Relaxed structures from a DFT study of the etch step (*N)2(*NH)Si(CF3) + HCl(g) → (*N)2(*NH)SiCl + CHF3(g) (HCl replacing CF3) on β-Si3N4(0001) with 6.0 NH2 and 6.0 NH per nm²

They can include metastable forms, forms that only their symmetry keeps from distorting, and reference structures, such as a clean host or a free molecule. Many lattices were held, and may come from another functional. Learned potentials proposed many of the starting structures, and made any amorphous part.

A slab (1 C, 3 F, 43 H, 68 N and 45 Si atoms), relaxed in r2SCAN+rVV10 with the first 60 atoms held:
160
Lattice="13.1581 0 0 -6.5791 11.3953 0 0 0 22.5" pbc="T T F"
H 10.907 0.976 6
H 6.859 1.361 6
H 1.971 1.461 6
H 4.328 4.775 6
H 0.28 5.159 6
H 8.55 5.26 6
H -2.251 8.573 6
H 6.859 8.958 6
H 1.971 9.058 6
H 4.546 1.866 6.36
H -0.657 2.727 6.36
H 9.269 3.005 6.359
H -2.033 5.664 6.36
H 5.922 6.525 6.36
H 2.689 6.803 6.359
H 4.546 9.463 6.36
H -0.657 10.323 6.36
H -3.89 10.602 6.359
N 8.772 0 7.197
Si 10.487 0.212 7.197
Si 7.731 1.379 7.197
Si 1.52 2.207 7.197
N -0.203 2.392 7.197
N 4.609 2.426 7.197
N 8.752 2.779 7.197
N 2.193 3.798 7.197
Si 3.908 4.011 7.197
Si 1.152 5.177 7.197
Si 8.099 6.006 7.197
N -1.97 6.225 7.197
N 6.376 6.191 7.197
N 2.173 6.577 7.197
N -4.386 7.597 7.197
Si -2.672 7.809 7.197
Si 7.731 8.975 7.197
Si 1.52 9.804 7.197
N -0.203 9.989 7.197
N 4.609 10.023 7.197
N -4.406 10.375 7.197
N 4.386 0 8.649
N 10.985 1.02 8.649
N 1.97 1.372 8.649
N 6.783 1.406 8.649
Si 5.059 1.591 8.649
Si -1.152 2.42 8.649
Si 9.251 3.586 8.649
N -2.193 3.799 8.649
N 4.406 4.818 8.649
N 0.203 5.205 8.649
N 8.549 5.171 8.649
Si -1.52 5.389 8.649
Si 5.427 6.218 8.649
Si 2.672 7.384 8.649
N 4.386 7.597 8.649
N -2.173 8.617 8.649
N 1.97 8.969 8.649
N 6.782 9.003 8.649
Si 5.059 9.188 8.649
Si -1.152 10.017 8.649
Si -3.908 11.183 8.649
N 8.773 0 10.127
Si 10.493 0.199 10.101
Si 7.74 1.39 10.1
Si 1.506 2.212 10.094
N -0.219 2.388 10.098
N 4.614 2.413 10.095
N 8.76 2.793 10.095
N 2.192 3.8 10.125
Si 3.913 4.002 10.1
Si 1.158 5.192 10.101
Si 8.085 6.008 10.101
N -1.962 6.211 10.094
N 6.36 6.19 10.094
N 2.181 6.591 10.095
N -4.387 7.597 10.126
Si -2.666 7.797 10.101
Si 7.736 8.985 10.102
Si 1.506 9.805 10.101
N -0.219 9.989 10.093
N 4.618 10.01 10.094
N -4.4 10.389 10.094
Si 5.077 1.583 11.549
N 10.985 1.002 11.556
N 1.961 1.374 11.551
N 6.796 1.415 11.553
Si -1.172 2.405 11.557
Si 9.244 3.606 11.556
N 4.408 4.803 11.554
N 0.215 5.216 11.554
N 8.532 5.179 11.555
Si -1.505 5.388 11.558
Si 5.417 6.208 11.558
Si 2.667 7.402 11.557
N 4.386 7.597 11.649
N -2.172 8.602 11.553
N 1.952 8.973 11.555
N 6.795 9.018 11.554
Si 5.076 9.185 11.557
Si -1.163 10.002 11.554
Si -3.908 11.189 11.556
N -2.191 11.394 11.645
N -2.193 3.799 11.651
N -0.167 2.41 12.947
N 4.562 2.456 12.924
N 8.748 2.73 12.936
N 6.42 6.215 12.941
N -2.012 6.259 12.937
N 2.169 6.525 12.938
N -0.158 10.012 12.935
N 4.563 10.053 12.936
N -4.42 10.347 12.943
Si 10.473 0.227 13.022
Si 7.724 1.365 13.015
Si 1.521 2.232 12.972
Si 3.9 4.027 13.017
Si 1.14 5.166 13.02
Si 8.117 6.017 13.018
Si -2.683 7.83 13.02
Si 7.72 8.974 13.023
Si 1.536 9.804 13.019
N 8.766 0 13.177
N 2.195 3.797 13.15
N -4.388 7.608 13.172
H 9.506 2.682 13.62
H -0.504 3.094 13.627
H -2.421 5.628 13.627
H 2.918 6.488 13.63
H 6.087 6.904 13.619
H 4.168 9.419 13.631
H -0.518 10.665 13.631
H 4.409 1.841 13.715
H -3.699 10.337 13.664
N 10.896 1.132 14.43
N 6.732 1.313 14.434
N 4.322 4.906 14.435
N 0.151 5.063 14.424
N 8.687 5.187 14.422
N -2.244 8.727 14.426
N 6.712 8.876 14.423
N 2.096 8.976 14.426
H 11.878 1.281 14.615
H 8.381 4.234 14.559
H 5.293 5.142 14.584
H -0.509 5.803 14.615
H 1.78 8.028 14.575
H -1.264 8.908 14.59
H 6.091 9.66 14.572
C 1.841 1.412 14.732
H 6.188 2.136 14.656
F 3.068 0.879 15.007
F 0.935 0.475 15.099
H 10.418 0.829 15.269
H 7.224 0.989 15.257
H 3.867 4.598 15.284
H 0.607 4.72 15.259
H 8.632 5.722 15.279
H -2.72 8.453 15.276
H 7.237 8.687 15.269
H 2.069 9.516 15.28
F 1.686 2.416 15.662

A slab (1 C, 3 F, 43 H, 68 N and 45 Si atoms), relaxed in r2SCAN+rVV10 with the first 60 atoms held:
160
Lattice="13.1581 0 0 -6.5791 11.3953 0 0 0 25" pbc="T T F"
H 10.907 0.976 6
H 6.859 1.361 6
H 1.971 1.461 6
H 4.328 4.775 6
H 0.28 5.159 6
H 8.55 5.26 6
H -2.251 8.573 6
H 6.859 8.958 6
H 1.971 9.058 6
H 4.546 1.866 6.36
H -0.657 2.727 6.36
H 9.269 3.005 6.359
H -2.033 5.664 6.36
H 5.922 6.525 6.36
H 2.689 6.803 6.359
H 4.546 9.463 6.36
H -0.657 10.323 6.36
H -3.89 10.602 6.359
N 8.772 0 7.197
Si 10.487 0.212 7.197
Si 7.731 1.379 7.197
Si 1.52 2.207 7.197
N -0.203 2.392 7.197
N 4.609 2.426 7.197
N 8.752 2.779 7.197
N 2.193 3.798 7.197
Si 3.908 4.011 7.197
Si 1.152 5.177 7.197
Si 8.099 6.006 7.197
N -1.97 6.225 7.197
N 6.376 6.191 7.197
N 2.173 6.577 7.197
N -4.386 7.597 7.197
Si -2.672 7.809 7.197
Si 7.731 8.975 7.197
Si 1.52 9.804 7.197
N -0.203 9.989 7.197
N 4.609 10.023 7.197
N -4.406 10.375 7.197
N 4.386 0 8.649
N 10.985 1.02 8.649
N 1.97 1.372 8.649
N 6.783 1.406 8.649
Si 5.059 1.591 8.649
Si -1.152 2.42 8.649
Si 9.251 3.586 8.649
N -2.193 3.799 8.649
N 4.406 4.818 8.649
N 0.203 5.205 8.649
N 8.549 5.171 8.649
Si -1.52 5.389 8.649
Si 5.427 6.218 8.649
Si 2.672 7.384 8.649
N 4.386 7.597 8.649
N -2.173 8.617 8.649
N 1.97 8.969 8.649
N 6.782 9.003 8.649
Si 5.059 9.188 8.649
Si -1.152 10.017 8.649
Si -3.908 11.183 8.649
N 8.773 -0.001 10.129
Si 10.493 0.199 10.102
Si 7.74 1.39 10.101
Si 1.506 2.212 10.094
N -0.219 2.388 10.098
N 4.614 2.414 10.095
N 8.759 2.794 10.095
N 2.192 3.8 10.126
Si 3.913 4.002 10.101
Si 1.158 5.192 10.101
Si 8.085 6.007 10.102
N -1.962 6.211 10.094
N 6.36 6.189 10.094
N 2.181 6.591 10.095
N -4.386 7.597 10.128
Si -2.666 7.797 10.102
Si 7.737 8.986 10.102
Si 1.506 9.804 10.102
N -0.218 9.989 10.094
N 4.618 10.01 10.094
N -4.4 10.389 10.094
Si 5.078 1.582 11.549
N 10.985 1.002 11.556
N 1.961 1.374 11.551
N 6.796 1.415 11.553
Si -1.172 2.406 11.556
Si 9.244 3.606 11.556
N -2.193 3.8 11.65
N 4.408 4.803 11.554
N 0.215 5.217 11.554
N 8.532 5.179 11.556
Si -1.505 5.389 11.558
Si 5.417 6.208 11.558
Si 2.668 7.402 11.557
N 4.386 7.598 11.647
N -2.172 8.602 11.553
N 1.952 8.974 11.556
N 6.796 9.018 11.555
Si 5.077 9.186 11.557
Si -1.163 10.002 11.554
Si -3.908 11.189 11.556
N -2.191 11.394 11.644
N -0.167 2.411 12.946
N 4.562 2.456 12.924
N 8.749 2.729 12.937
N 6.419 6.216 12.942
N -2.012 6.259 12.937
N 2.169 6.526 12.938
N -0.159 10.012 12.935
N 4.563 10.053 12.935
N -4.42 10.347 12.943
Si 10.473 0.227 13.023
Si 7.724 1.365 13.016
Si 1.521 2.233 12.971
Si 3.9 4.028 13.017
Si 1.14 5.166 13.02
Si 8.117 6.017 13.019
Si -2.683 7.83 13.021
Si 7.72 8.974 13.023
Si 1.536 9.804 13.02
N 2.195 3.798 13.15
N 8.766 0 13.18
N -4.388 7.608 13.175
H 9.506 2.683 13.62
H -0.504 3.094 13.627
H -2.421 5.628 13.627
H 2.918 6.489 13.63
H 6.086 6.906 13.619
H 4.17 9.419 13.631
H -0.519 10.665 13.631
H 4.409 1.842 13.715
H -3.7 10.338 13.664
N 10.898 1.131 14.431
N 6.731 1.314 14.435
N 4.323 4.905 14.436
N 0.152 5.063 14.424
N 8.686 5.186 14.423
N -2.244 8.728 14.427
N 6.712 8.878 14.424
N 2.094 8.975 14.427
H 11.88 1.279 14.616
H 8.38 4.232 14.557
H 5.294 5.142 14.583
H -0.509 5.802 14.615
H 1.777 8.027 14.576
H -1.264 8.907 14.592
H 6.092 9.663 14.572
C 1.842 1.412 14.73
H 6.188 2.138 14.655
F 3.068 0.873 14.999
F 0.934 0.479 15.101
H 10.418 0.83 15.27
H 7.221 0.989 15.259
H 3.869 4.596 15.285
H 0.607 4.721 15.259
H 8.626 5.719 15.281
H -2.721 8.455 15.276
H 7.238 8.691 15.27
H 2.068 9.515 15.281
F 1.696 2.417 15.661

A slab (1 C, 1 Cl, 3 F, 44 H, 68 N and 45 Si atoms), relaxed in r2SCAN+rVV10 with the first 60 atoms held:
162
Lattice="13.1581 0 0 -6.5791 11.3953 0 0 0 25" pbc="T T F"
H 10.907 0.976 6
H 6.859 1.361 6
H 1.971 1.461 6
H 4.328 4.775 6
H 0.28 5.159 6
H 8.55 5.26 6
H -2.251 8.573 6
H 6.859 8.958 6
H 1.971 9.058 6
H 4.546 1.866 6.36
H -0.657 2.727 6.36
H 9.269 3.005 6.359
H -2.033 5.664 6.36
H 5.922 6.525 6.36
H 2.689 6.803 6.359
H 4.546 9.463 6.36
H -0.657 10.323 6.36
H -3.89 10.602 6.359
N 8.772 0 7.197
Si 10.487 0.212 7.197
Si 7.731 1.379 7.197
Si 1.52 2.207 7.197
N -0.203 2.392 7.197
N 4.609 2.426 7.197
N 8.752 2.779 7.197
N 2.193 3.798 7.197
Si 3.908 4.011 7.197
Si 1.152 5.177 7.197
Si 8.099 6.006 7.197
N -1.97 6.225 7.197
N 6.376 6.191 7.197
N 2.173 6.577 7.197
N -4.386 7.597 7.197
Si -2.672 7.809 7.197
Si 7.731 8.975 7.197
Si 1.52 9.804 7.197
N -0.203 9.989 7.197
N 4.609 10.023 7.197
N -4.406 10.375 7.197
N 4.386 0 8.649
N 10.985 1.02 8.649
N 1.97 1.372 8.649
N 6.783 1.406 8.649
Si 5.059 1.591 8.649
Si -1.152 2.42 8.649
Si 9.251 3.586 8.649
N -2.193 3.799 8.649
N 4.406 4.818 8.649
N 0.203 5.205 8.649
N 8.549 5.171 8.649
Si -1.52 5.389 8.649
Si 5.427 6.218 8.649
Si 2.672 7.384 8.649
N 4.386 7.597 8.649
N -2.173 8.617 8.649
N 1.97 8.969 8.649
N 6.782 9.003 8.649
Si 5.059 9.188 8.649
Si -1.152 10.017 8.649
Si -3.908 11.183 8.649
N 8.773 0 10.129
Si 10.493 0.199 10.102
Si 7.74 1.39 10.101
Si 1.506 2.212 10.092
N -0.219 2.388 10.099
N 4.613 2.414 10.095
N 8.759 2.794 10.095
N 2.191 3.8 10.127
Si 3.913 4.002 10.101
Si 1.157 5.193 10.102
Si 8.085 6.007 10.102
N -1.962 6.211 10.094
N 6.36 6.189 10.094
N 2.181 6.591 10.095
N -4.387 7.597 10.128
Si -2.666 7.797 10.101
Si 7.736 8.986 10.102
Si 1.507 9.805 10.102
N -0.218 9.989 10.093
N 4.618 10.01 10.094
N -4.4 10.389 10.094
N 1.962 1.375 11.548
Si 5.078 1.582 11.548
N 10.986 1.001 11.557
N 6.795 1.414 11.553
Si -1.172 2.404 11.558
Si 9.243 3.606 11.557
N 4.408 4.804 11.554
N 0.215 5.218 11.555
N 8.533 5.18 11.556
Si -1.505 5.389 11.558
Si 5.418 6.209 11.558
Si 2.668 7.403 11.557
N 4.387 7.598 11.647
N -2.172 8.602 11.553
N 1.951 8.974 11.555
N 6.795 9.02 11.555
Si 5.076 9.187 11.558
Si -1.162 10.001 11.554
Si -3.907 11.188 11.555
N -2.191 11.393 11.644
N -2.193 3.799 11.651
N -0.162 2.414 12.948
N 4.562 2.457 12.923
N 8.747 2.73 12.937
N 6.42 6.216 12.941
N -2.014 6.258 12.937
N 2.17 6.527 12.938
N -0.159 10.011 12.935
N 4.562 10.054 12.936
N -4.42 10.349 12.945
Si 10.471 0.226 13.025
Si 7.724 1.365 13.016
Si 1.526 2.239 12.962
Si 3.903 4.03 13.018
Si 1.14 5.17 13.021
Si 8.117 6.017 13.02
Si -2.683 7.83 13.021
Si 7.719 8.975 13.025
Si 1.535 9.803 13.021
N 8.764 -0.001 13.177
N 2.198 3.801 13.152
N -4.389 7.609 13.174
H 9.508 2.677 13.617
H -0.494 3.109 13.621
H -2.432 5.627 13.623
H 2.918 6.495 13.632
H 6.086 6.905 13.619
H 4.171 9.419 13.633
H -0.52 10.662 13.632
H 4.438 1.848 13.722
H -3.69 10.325 13.657
N 10.89 1.14 14.422
N 6.731 1.316 14.436
N 4.328 4.904 14.437
N 0.15 5.063 14.423
N 8.691 5.191 14.422
N -2.245 8.73 14.426
N 6.712 8.88 14.425
N 2.094 8.976 14.428
H 11.865 1.325 14.603
H 8.403 4.233 14.566
H 5.298 5.143 14.587
H -0.533 5.786 14.599
H 1.773 8.031 14.584
H -1.263 8.906 14.588
H 6.09 9.663 14.576
C 1.86 1.403 14.715
H 6.208 2.151 14.665
F 3.07 0.848 14.984
F 0.931 0.503 15.107
H 10.409 0.887 15.274
H 7.222 0.982 15.256
H 3.868 4.606 15.288
H 0.603 4.749 15.27
H 8.656 5.725 15.28
H -2.715 8.446 15.276
H 7.232 8.681 15.271
H 2.083 9.52 15.28
F 1.744 2.424 15.66
H 0.1 2.369 16.772
Cl -0.957 2.683 17.434

A slab (1 C, 1 Cl, 3 F, 44 H, 68 N and 45 Si atoms), relaxed in r2SCAN+rVV10 with the first 60 atoms held:
162
Lattice="13.1581 0 0 -6.5791 11.3953 0 0 0 25" pbc="T T F"
H 10.907 0.976 6
H 6.859 1.361 6
H 1.971 1.461 6
H 4.328 4.775 6
H 0.28 5.159 6
H 8.55 5.26 6
H -2.251 8.573 6
H 6.859 8.958 6
H 1.971 9.058 6
H 4.546 1.866 6.36
H -0.657 2.727 6.36
H 9.269 3.005 6.359
H -2.033 5.664 6.36
H 5.922 6.525 6.36
H 2.689 6.803 6.359
H 4.546 9.463 6.36
H -0.657 10.323 6.36
H -3.89 10.602 6.359
N 8.772 0 7.197
Si 10.487 0.212 7.197
Si 7.731 1.379 7.197
Si 1.52 2.207 7.197
N -0.203 2.392 7.197
N 4.609 2.426 7.197
N 8.752 2.779 7.197
N 2.193 3.798 7.197
Si 3.908 4.011 7.197
Si 1.152 5.177 7.197
Si 8.099 6.006 7.197
N -1.97 6.225 7.197
N 6.376 6.191 7.197
N 2.173 6.577 7.197
N -4.386 7.597 7.197
Si -2.672 7.809 7.197
Si 7.731 8.975 7.197
Si 1.52 9.804 7.197
N -0.203 9.989 7.197
N 4.609 10.023 7.197
N -4.406 10.375 7.197
N 4.386 0 8.649
N 10.985 1.02 8.649
N 1.97 1.372 8.649
N 6.783 1.406 8.649
Si 5.059 1.591 8.649
Si -1.152 2.42 8.649
Si 9.251 3.586 8.649
N -2.193 3.799 8.649
N 4.406 4.818 8.649
N 0.203 5.205 8.649
N 8.549 5.171 8.649
Si -1.52 5.389 8.649
Si 5.427 6.218 8.649
Si 2.672 7.384 8.649
N 4.386 7.597 8.649
N -2.173 8.617 8.649
N 1.97 8.969 8.649
N 6.782 9.003 8.649
Si 5.059 9.188 8.649
Si -1.152 10.017 8.649
Si -3.908 11.183 8.649
N 8.773 -0.001 10.129
Si 10.493 0.199 10.102
Si 7.74 1.389 10.1
Si 1.508 2.211 10.097
N -0.218 2.387 10.098
N 4.614 2.413 10.095
N 8.76 2.792 10.094
N 2.191 3.8 10.126
Si 3.912 4.002 10.1
Si 1.158 5.192 10.101
Si 8.086 6.007 10.102
N -1.964 6.211 10.093
N 6.361 6.189 10.094
N 2.18 6.591 10.095
N -4.385 7.597 10.128
Si -2.665 7.797 10.101
Si 7.736 8.985 10.102
Si 1.506 9.805 10.102
N -0.219 9.99 10.095
N 4.618 10.01 10.094
N -4.403 10.392 10.094
N 10.988 1.001 11.557
N 1.962 1.379 11.561
N 6.795 1.415 11.552
Si 5.077 1.585 11.551
Si -1.17 2.405 11.555
Si 9.245 3.602 11.555
N -2.192 3.798 11.649
N 4.407 4.806 11.551
N 0.212 5.221 11.552
N 8.531 5.174 11.555
Si -1.507 5.388 11.557
Si 5.418 6.209 11.556
Si 2.667 7.402 11.556
N 4.385 7.596 11.647
N -2.169 8.6 11.553
N 1.953 8.974 11.556
N 6.791 9.004 11.551
Si 5.074 9.183 11.556
Si -1.164 10.003 11.556
Si -3.911 11.188 11.557
N 4.386 0.001 11.655
N -0.162 2.415 12.944
N 4.569 2.468 12.924
N 8.752 2.726 12.936
N 6.418 6.209 12.941
N -2.015 6.256 12.937
N 2.167 6.533 12.94
N -0.155 10.012 12.934
N 4.562 10.05 12.935
N -4.42 10.31 12.916
Si 10.476 0.225 13.024
Si 7.725 1.363 13.014
Si 1.523 2.249 12.979
Si 3.9 4.037 13.015
Si 1.136 5.175 13.017
Si 8.115 6.003 13.021
Si -2.689 7.828 13.018
Si 7.714 8.954 13.019
Si 1.54 9.803 13.022
N 2.193 3.812 13.142
N 8.769 0 13.18
N 8.767 7.593 13.178
H 9.509 2.68 13.62
H -0.502 3.09 13.632
H -2.431 5.624 13.622
H 2.917 6.491 13.631
H 6.082 6.891 13.623
H 4.169 9.418 13.633
H -0.505 10.668 13.63
H 4.337 1.854 13.698
H -3.754 10.365 13.681
N 10.912 1.128 14.429
N 6.724 1.316 14.429
N 4.319 4.916 14.435
N 0.148 5.068 14.423
N 8.683 5.174 14.425
N -2.232 8.718 14.431
N 6.716 8.879 14.425
N 2.091 8.979 14.434
H 11.895 1.297 14.594
H 6.185 2.149 14.631
H 8.377 4.221 14.567
H 5.293 5.14 14.584
H -0.521 5.804 14.602
H 1.774 8.028 14.57
H -1.237 8.84 14.579
H 6.087 9.657 14.573
Cl 2.02 1.323 14.806
H 10.451 0.823 15.276
H 7.226 1.023 15.259
H 3.873 4.591 15.283
H 0.623 4.774 15.266
H 8.632 5.711 15.281
H -2.68 8.39 15.278
H 7.229 8.671 15.273
H 2.003 9.517 15.287
H -2.075 11.245 15.393
C -1.759 11.128 16.429
F -0.609 10.426 16.5
F 5.029 0.921 17.016
F -2.683 10.468 17.144

A slab (1 C, 1 Cl, 3 F, 44 H, 68 N and 45 Si atoms), relaxed in r2SCAN+rVV10 with the first 60 atoms held:
162
Lattice="13.1581 0 0 -6.5791 11.3953 0 0 0 25" pbc="T T F"
H 10.907 0.976 6
H 6.859 1.361 6
H 1.971 1.461 6
H 4.328 4.775 6
H 0.28 5.159 6
H 8.55 5.26 6
H -2.251 8.573 6
H 6.859 8.958 6
H 1.971 9.058 6
H 4.546 1.866 6.36
H -0.657 2.727 6.36
H 9.269 3.005 6.359
H -2.033 5.664 6.36
H 5.922 6.525 6.36
H 2.689 6.803 6.359
H 4.546 9.463 6.36
H -0.657 10.323 6.36
H -3.89 10.602 6.359
N 8.772 0 7.197
Si 10.487 0.212 7.197
Si 7.731 1.379 7.197
Si 1.52 2.207 7.197
N -0.203 2.392 7.197
N 4.609 2.426 7.197
N 8.752 2.779 7.197
N 2.193 3.798 7.197
Si 3.908 4.011 7.197
Si 1.152 5.177 7.197
Si 8.099 6.006 7.197
N -1.97 6.225 7.197
N 6.376 6.191 7.197
N 2.173 6.577 7.197
N -4.386 7.597 7.197
Si -2.672 7.809 7.197
Si 7.731 8.975 7.197
Si 1.52 9.804 7.197
N -0.203 9.989 7.197
N 4.609 10.023 7.197
N -4.406 10.375 7.197
N 4.386 0 8.649
N 10.985 1.02 8.649
N 1.97 1.372 8.649
N 6.783 1.406 8.649
Si 5.059 1.591 8.649
Si -1.152 2.42 8.649
Si 9.251 3.586 8.649
N -2.193 3.799 8.649
N 4.406 4.818 8.649
N 0.203 5.205 8.649
N 8.549 5.171 8.649
Si -1.52 5.389 8.649
Si 5.427 6.218 8.649
Si 2.672 7.384 8.649
N 4.386 7.597 8.649
N -2.173 8.617 8.649
N 1.97 8.969 8.649
N 6.782 9.003 8.649
Si 5.059 9.188 8.649
Si -1.152 10.017 8.649
Si -3.908 11.183 8.649
N 8.773 0 10.129
Si 10.493 0.199 10.102
Si 7.741 1.39 10.101
Si 1.506 2.212 10.092
N -0.219 2.388 10.099
N 4.613 2.414 10.095
N 8.76 2.794 10.095
N 2.191 3.8 10.127
Si 3.913 4.002 10.101
Si 1.157 5.193 10.102
Si 8.085 6.007 10.102
N -1.962 6.211 10.094
N 6.36 6.189 10.094
N 2.181 6.591 10.095
N -4.387 7.597 10.127
Si -2.666 7.797 10.101
Si 7.736 8.985 10.102
Si 1.506 9.805 10.102
N -0.218 9.989 10.093
N 4.618 10.01 10.094
N -4.4 10.389 10.094
N 1.962 1.374 11.548
Si 5.078 1.582 11.548
N 10.987 1 11.558
N 6.795 1.415 11.553
Si -1.171 2.404 11.559
Si 9.244 3.606 11.558
N 4.408 4.804 11.553
N 0.215 5.218 11.555
N 8.533 5.179 11.556
Si -1.505 5.388 11.559
Si 5.417 6.209 11.557
Si 2.668 7.403 11.556
N 4.387 7.598 11.646
N -2.172 8.602 11.553
N 1.95 8.973 11.555
N 6.795 9.02 11.555
Si 5.076 9.186 11.557
Si -1.163 10.001 11.554
Si -3.907 11.187 11.555
N -2.191 11.393 11.644
N -2.192 3.799 11.651
N -0.162 2.412 12.949
N 4.562 2.458 12.922
N 8.748 2.73 12.938
N 6.419 6.216 12.941
N -2.015 6.258 12.937
N 2.171 6.527 12.937
N -0.16 10.011 12.936
N 4.561 10.052 12.936
N -4.42 10.348 12.944
Si 10.47 0.226 13.025
Si 7.724 1.365 13.016
Si 1.527 2.238 12.963
Si 3.903 4.03 13.017
Si 1.141 5.169 13.021
Si 8.117 6.017 13.02
Si -2.684 7.83 13.021
Si 7.718 8.974 13.024
Si 1.535 9.803 13.02
N 2.197 3.801 13.152
N -4.389 7.609 13.173
N 2.185 11.394 13.177
H 9.51 2.676 13.618
H -0.494 3.107 13.622
H -2.432 5.627 13.624
H 2.919 6.494 13.631
H 6.086 6.905 13.619
H 4.165 9.418 13.63
H -0.52 10.663 13.631
H 4.44 1.849 13.722
H -3.69 10.323 13.655
N 10.888 1.139 14.421
N 6.731 1.317 14.436
N 4.326 4.904 14.437
N 0.15 5.064 14.422
N 8.689 5.192 14.423
N -2.246 8.73 14.426
N 6.711 8.88 14.424
N 2.094 8.976 14.427
H 11.861 1.332 14.605
H 8.4 4.234 14.565
H 5.296 5.142 14.59
H -0.534 5.786 14.597
H 1.773 8.03 14.583
H -1.265 8.909 14.587
H 6.082 9.659 14.57
C 1.871 1.398 14.713
H 6.209 2.152 14.665
F 3.081 0.839 14.971
F 0.943 0.502 15.115
H 10.406 0.89 15.274
H 7.223 0.983 15.256
H 3.864 4.606 15.286
H 0.6 4.749 15.27
H 8.642 5.728 15.28
H -2.716 8.448 15.276
H 7.23 8.689 15.272
H 2.083 9.519 15.279
F 1.77 2.42 15.66
H 0.125 2.438 16.721
Cl -0.959 2.767 17.329

A slab (1 C, 1 Cl, 3 F, 44 H, 68 N and 45 Si atoms), relaxed in r2SCAN+rVV10 with the first 60 atoms held:
162
Lattice="13.1581 0 0 -6.5791 11.3953 0 0 0 25" pbc="T T F"
H 10.907 0.976 6
H 6.859 1.361 6
H 1.971 1.461 6
H 4.328 4.775 6
H 0.28 5.159 6
H 8.55 5.26 6
H -2.251 8.573 6
H 6.859 8.958 6
H 1.971 9.058 6
H 4.546 1.866 6.36
H -0.657 2.727 6.36
H 9.269 3.005 6.359
H -2.033 5.664 6.36
H 5.922 6.525 6.36
H 2.689 6.803 6.359
H 4.546 9.463 6.36
H -0.657 10.323 6.36
H -3.89 10.602 6.359
N 8.772 0 7.197
Si 10.487 0.212 7.197
Si 7.731 1.379 7.197
Si 1.52 2.207 7.197
N -0.203 2.392 7.197
N 4.609 2.426 7.197
N 8.752 2.779 7.197
N 2.193 3.798 7.197
Si 3.908 4.011 7.197
Si 1.152 5.177 7.197
Si 8.099 6.006 7.197
N -1.97 6.225 7.197
N 6.376 6.191 7.197
N 2.173 6.577 7.197
N -4.386 7.597 7.197
Si -2.672 7.809 7.197
Si 7.731 8.975 7.197
Si 1.52 9.804 7.197
N -0.203 9.989 7.197
N 4.609 10.023 7.197
N -4.406 10.375 7.197
N 4.386 0 8.649
N 10.985 1.02 8.649
N 1.97 1.372 8.649
N 6.783 1.406 8.649
Si 5.059 1.591 8.649
Si -1.152 2.42 8.649
Si 9.251 3.586 8.649
N -2.193 3.799 8.649
N 4.406 4.818 8.649
N 0.203 5.205 8.649
N 8.549 5.171 8.649
Si -1.52 5.389 8.649
Si 5.427 6.218 8.649
Si 2.672 7.384 8.649
N 4.386 7.597 8.649
N -2.173 8.617 8.649
N 1.97 8.969 8.649
N 6.782 9.003 8.649
Si 5.059 9.188 8.649
Si -1.152 10.017 8.649
Si -3.908 11.183 8.649
N 8.773 0 10.129
Si 10.493 0.199 10.102
Si 7.74 1.39 10.101
Si 1.506 2.212 10.092
N -0.219 2.388 10.099
N 4.613 2.414 10.095
N 8.759 2.794 10.095
N 2.191 3.8 10.127
Si 3.913 4.002 10.101
Si 1.157 5.193 10.102
Si 8.085 6.007 10.102
N -1.962 6.211 10.094
N 6.36 6.19 10.094
N 2.181 6.591 10.095
N -4.387 7.597 10.128
Si -2.666 7.797 10.101
Si 7.736 8.986 10.102
Si 1.506 9.805 10.102
N -0.218 9.989 10.093
N 4.618 10.01 10.094
N -4.4 10.389 10.094
N 1.962 1.374 11.548
Si 5.077 1.582 11.548
N 10.986 1.001 11.558
N 6.795 1.414 11.553
Si -1.172 2.405 11.558
Si 9.243 3.606 11.557
N 4.407 4.804 11.554
N 0.215 5.218 11.555
N 8.533 5.18 11.556
Si -1.505 5.389 11.558
Si 5.418 6.209 11.558
Si 2.669 7.403 11.557
N 4.387 7.598 11.647
N -2.172 8.602 11.553
N 1.951 8.974 11.555
N 6.795 9.019 11.555
Si 5.076 9.187 11.558
Si -1.163 10.001 11.554
Si -3.907 11.188 11.555
N -2.191 11.393 11.644
N -2.193 3.799 11.651
N -0.163 2.414 12.948
N 4.562 2.457 12.922
N 8.746 2.73 12.936
N 6.419 6.215 12.942
N -2.014 6.258 12.937
N 2.17 6.527 12.938
N -0.159 10.011 12.935
N 4.562 10.053 12.936
N -4.421 10.349 12.945
Si 10.471 0.227 13.025
Si 7.723 1.365 13.016
Si 1.525 2.239 12.962
Si 3.903 4.03 13.018
Si 1.14 5.169 13.021
Si 8.117 6.016 13.02
Si -2.683 7.83 13.021
Si 7.719 8.974 13.024
Si 1.535 9.803 13.021
N 2.197 3.801 13.152
N -4.389 7.609 13.174
N 2.185 11.394 13.178
H 9.506 2.678 13.616
H -0.495 3.109 13.621
H -2.43 5.626 13.624
H 2.918 6.494 13.632
H 6.086 6.903 13.62
H 4.168 9.418 13.631
H -0.52 10.662 13.632
H 4.438 1.848 13.722
H -3.691 10.325 13.657
N 10.889 1.14 14.423
N 6.731 1.316 14.436
N 4.325 4.903 14.439
N 0.15 5.065 14.423
N 8.691 5.188 14.421
N -2.246 8.731 14.426
N 6.711 8.876 14.424
N 2.094 8.976 14.427
H 11.865 1.327 14.604
H 8.397 4.232 14.562
H 5.295 5.14 14.591
H -0.53 5.791 14.599
H 1.772 8.031 14.585
H -1.265 8.909 14.589
H 6.085 9.656 14.576
C 1.86 1.402 14.714
H 6.209 2.152 14.665
F 3.07 0.848 14.982
F 0.932 0.504 15.112
H 10.41 0.884 15.276
H 7.224 0.984 15.255
H 3.864 4.599 15.287
H 0.607 4.757 15.271
H 8.657 5.721 15.28
H -2.718 8.451 15.275
H 7.23 8.677 15.271
H 2.083 9.52 15.28
F 1.748 2.428 15.657
H 0.143 2.419 16.788
Cl -0.907 2.69 17.479
